Relaxed surfaces of WIr (Pmma)

Miller indices refer to the conventional cell with roughly a = 4.5 Å, b = 2.8 Å, c = 4.8 Å. A slab's termination, or an adsorbate's site, needn't be the most stable one. Unless it was free, the lattice is the bulk crystal's, which may come from another functional.

A (010) slab (16 Ir and 16 W atoms), relaxed in r2SCAN:
32
Lattice="4.4565 0 0 0 9.6533 0 0 0 25.8037" pbc="T T F"
Ir 1.114 6.452 7.54
Ir 3.342 8.028 7.54
W 3.342 0.765 8.883
W 1.114 4.061 8.883
W 3.342 5.734 8.87
W 1.114 8.746 8.87
Ir 1.114 1.549 9.997
Ir 3.342 3.277 9.997
Ir 1.114 6.394 10.203
Ir 3.342 8.086 10.203
W 3.342 0.864 11.478
W 1.114 3.963 11.478
W 3.342 5.615 11.548
W 1.114 8.865 11.548
Ir 1.114 1.592 12.882
Ir 3.342 3.235 12.882
Ir 1.114 6.418 12.922
Ir 3.342 8.062 12.922
W 3.342 0.788 14.256
W 1.114 4.039 14.256
W 3.342 5.691 14.325
W 1.114 8.789 14.325
Ir 1.114 1.567 15.6
Ir 3.342 3.26 15.6
Ir 1.114 6.376 15.807
Ir 3.342 8.104 15.807
W 3.342 0.907 16.934
W 1.114 3.919 16.934
W 3.342 5.592 16.92
W 1.114 8.888 16.92
Ir 1.114 1.625 18.263
Ir 3.342 3.201 18.263

A (010) slab with F added as an adsorbate (1 F, 32 Ir and 32 W atoms), relaxed in r2SCAN with the first 36 atoms held:
65
Lattice="8.9129 0 0 0 9.6533 0 0 0 25.8037" pbc="T T F"
Ir 1.114 6.452 6.29
Ir 5.571 6.452 6.29
Ir 3.342 8.028 6.29
Ir 7.799 8.028 6.29
W 3.342 0.765 7.633
W 7.799 0.765 7.633
W 1.114 4.061 7.633
W 5.571 4.061 7.633
W 3.342 5.734 7.62
W 7.799 5.734 7.62
W 1.114 8.746 7.62
W 5.571 8.746 7.62
Ir 1.114 1.549 8.747
Ir 5.571 1.549 8.747
Ir 3.342 3.277 8.747
Ir 7.799 3.277 8.747
Ir 1.114 6.394 8.953
Ir 5.571 6.394 8.953
Ir 3.342 8.086 8.953
Ir 7.799 8.086 8.953
W 3.342 0.864 10.228
W 7.799 0.864 10.228
W 1.114 3.963 10.228
W 5.571 3.963 10.228
W 3.342 5.615 10.298
W 7.799 5.615 10.298
W 1.114 8.865 10.298
W 5.571 8.865 10.298
Ir 1.114 1.592 11.632
Ir 5.571 1.592 11.632
Ir 3.342 3.235 11.632
Ir 7.799 3.235 11.632
Ir 1.114 6.418 11.672
Ir 5.571 6.418 11.672
Ir 3.342 8.062 11.672
Ir 7.799 8.062 11.672
W 3.342 0.785 13.002
W 7.799 0.788 13.004
W 1.111 4.033 13.011
W 5.574 4.033 13.011
W 3.343 5.669 13.026
W 7.799 5.693 13.063
W 1.113 8.79 13.074
W 5.572 8.79 13.074
Ir 1.119 1.566 14.351
Ir 5.565 1.566 14.351
Ir 3.342 3.281 14.356
Ir 7.799 3.264 14.352
Ir 1.145 6.362 14.549
Ir 5.54 6.362 14.549
Ir 3.342 8.093 14.533
Ir 7.799 8.094 14.555
W 3.342 0.883 15.672
W 7.799 0.907 15.69
W 1.144 3.922 15.693
W 5.54 3.922 15.693
W 7.799 5.577 15.651
W 1.117 8.879 15.662
W 5.568 8.879 15.662
W 3.342 5.624 15.891
Ir 1.078 1.601 17.01
Ir 5.606 1.601 17.009
Ir 3.342 3.091 17.02
Ir 7.799 3.252 17.014
F 3.344 6.281 17.642
